Relaxed structures: Pa-3 PtP2(110) on Fd-3m Si(110)

1 cell of PtP2(110) on 2 of Si(110), with [001] along [001]; the film is strained by −4.9% and −4.9% in the plane and +3.6% along its normal. The learned potential PET-MAD placed the film on the substrate, for up to three pairs of terminations. DFT then relaxed up to 6 Å on each side of the interface, with the rest of the substrate held and the rest of the film rigid, and the same atoms of each slab alone.

The interface (4 H, 44 P, 22 Pt and 48 Si atoms), relaxed in r2SCAN+rVV10:
118
Lattice="0 5.431 0 -7.6806 0 0 0 0 60.48" pbc="T T F"
H -7.673 2.223 7.007
H -3.832 2.223 7.007
H -5.749 4.58 7.007
H -1.909 4.58 7.007
Si -5.753 0.02 8.222
Si -1.913 0.02 8.222
Si -7.672 1.355 8.223
Si -3.832 1.355 8.223
Si -7.675 2.723 10.123
Si -3.835 2.723 10.123
Si -5.754 4.077 10.122
Si -1.914 4.077 10.122
Si -5.758 0.004 12.037
Si -1.918 0.004 12.037
Si -7.677 1.359 12.035
Si -3.836 1.359 12.035
Si -3.84 2.716 13.95
Si 0 2.716 13.95
Si -5.76 4.073 13.95
Si -1.92 4.073 13.95
Si -5.76 0 15.87
Si -1.92 0 15.87
Si -3.84 1.358 15.87
Si 0 1.358 15.87
Si -3.84 2.716 17.79
Si 0 2.716 17.79
Si -5.76 4.073 17.79
Si -1.92 4.073 17.79
Si -5.76 0 19.71
Si -1.92 0 19.71
Si -3.84 1.358 19.71
Si 0 1.358 19.71
Si -3.84 2.716 21.631
Si 0 2.716 21.631
Si -5.76 4.073 21.631
Si -1.92 4.073 21.631
Si -5.76 0 23.551
Si -1.92 0 23.551
Si -3.84 1.358 23.551
Si 0 1.358 23.551
Si -0.011 2.743 25.423
Si -3.851 2.701 25.498
Si -5.757 4.072 25.482
Si -1.946 4.078 25.479
Si -0.01 1.327 27.267
Si -1.935 0.015 27.397
Si -3.876 1.342 27.439
Si -5.773 5.42 27.415
Si -7.676 2.81 29.032
Si -3.87 2.824 29.277
Si -5.823 4.164 29.404
Si -1.942 4.165 29.363
P -7.269 1.519 30.835
P -3.28 2.63 31.524
Pt -6.512 4.891 31.627
Pt -2.361 4.732 31.679
P -1.539 1.389 31.813
P -6.459 2.752 32.472
P -4.441 5.386 32.651
Pt -4.458 2.073 33.628
P -1.513 4.239 33.798
P -7.414 5.4 33.8
Pt -0.64 2.109 33.861
P -4.476 4.234 34.551
P -2.589 1.507 34.941
P -5.469 1.535 35.806
Pt -6.367 4.824 35.837
Pt -2.572 4.814 35.837
P -7.261 2.688 35.867
P -2.554 2.687 36.737
P -0.634 5.403 37.029
Pt -4.477 2.104 37.927
Pt -0.635 2.102 37.93
P -5.373 4.247 37.927
P -3.584 5.392 37.931
P -0.638 4.234 38.832
P -6.398 1.518 39.119
P -1.664 1.535 40.024
P -3.452 2.674 40.017
Pt -6.396 4.818 40.023
Pt -2.558 4.819 40.02
P -6.394 2.687 40.922
P -4.475 5.403 41.214
Pt -4.476 2.102 42.115
Pt -0.636 2.104 42.112
P -1.533 4.247 42.112
P -7.425 5.392 42.116
P -4.479 4.234 43.017
P -2.558 1.518 43.304
P -5.504 1.535 44.209
P -7.293 2.674 44.203
Pt -6.398 4.819 44.205
Pt -2.556 4.818 44.208
P -2.554 2.687 45.107
P -0.634 5.403 45.399
Pt -4.477 2.104 46.297
Pt -0.635 2.102 46.3
P -5.373 4.247 46.297
P -3.584 5.392 46.301
P -0.638 4.234 47.202
P -6.398 1.518 47.489
P -1.707 1.525 48.345
P -3.492 2.669 48.415
Pt -6.378 4.816 48.396
Pt -2.587 4.818 48.377
P -6.362 2.683 49.299
P -4.475 5.4 49.693
Pt -0.658 2.088 50.345
P -1.515 4.218 50.371
P -7.447 5.408 50.435
Pt -4.494 2.117 50.599
P -4.449 4.239 51.589
P -2.487 1.489 51.778
Pt -6.525 4.857 52.44
P -7.447 2.734 52.454
Pt -2.337 4.707 52.451
P -5.629 1.541 52.736
P -1.729 2.656 53.528

The strained slab of Pa-3 PtP2(110) alone (44 P and 22 Pt atoms), relaxed in r2SCAN+rVV10:
66
Lattice="0 5.431 0 -7.6806 0 0 0 0 35.84" pbc="T T F"
P -7.237 1.655 6.476
P -3.353 2.719 7.288
P -1.543 1.513 7.553
Pt -2.458 4.816 7.612
Pt -6.655 4.942 7.601
P -6.498 2.723 8.266
P -4.534 5.429 8.437
Pt -4.48 2.106 9.436
P -1.538 4.209 9.579
Pt -0.648 2.098 9.654
P -7.478 5.394 9.656
P -4.51 4.253 10.332
P -2.62 1.52 10.727
P -5.493 1.534 11.613
Pt -6.402 4.812 11.647
Pt -2.61 4.819 11.63
P -7.286 2.671 11.681
P -2.585 2.683 12.542
P -0.666 5.399 12.833
Pt -4.508 2.1 13.732
Pt -0.667 2.098 13.734
P -5.404 4.243 13.731
P -3.616 5.388 13.735
P -0.67 4.23 14.637
P -6.429 1.514 14.923
P -1.695 1.531 15.828
P -3.484 2.67 15.822
Pt -6.428 4.814 15.827
Pt -2.589 4.816 15.824
P -6.425 2.683 16.727
P -4.506 5.399 17.018
Pt -4.507 2.098 17.919
Pt -0.668 2.1 17.916
P -1.564 4.243 17.916
P -7.456 5.388 17.92
P -4.51 4.23 18.822
P -2.589 1.514 19.108
P -5.535 1.531 20.013
P -7.324 2.67 20.007
Pt -6.43 4.816 20.009
Pt -2.587 4.814 20.012
P -2.585 2.683 20.912
P -0.666 5.399 21.203
Pt -4.508 2.1 22.102
Pt -0.667 2.098 22.104
P -5.404 4.243 22.101
P -3.616 5.388 22.105
P -0.67 4.23 23.007
P -6.429 1.514 23.293
P -1.738 1.521 24.149
P -3.524 2.665 24.219
Pt -6.41 4.812 24.201
Pt -2.619 4.814 24.181
P -6.394 2.679 25.104
P -4.506 5.396 25.497
Pt -0.69 2.084 26.149
P -1.546 4.214 26.175
P -7.479 5.404 26.24
Pt -4.525 2.113 26.404
P -4.48 4.235 27.394
P -2.518 1.485 27.582
Pt -6.556 4.853 28.244
P -7.479 2.73 28.258
Pt -2.368 4.703 28.256
P -5.661 1.537 28.54
P -1.761 2.652 29.333
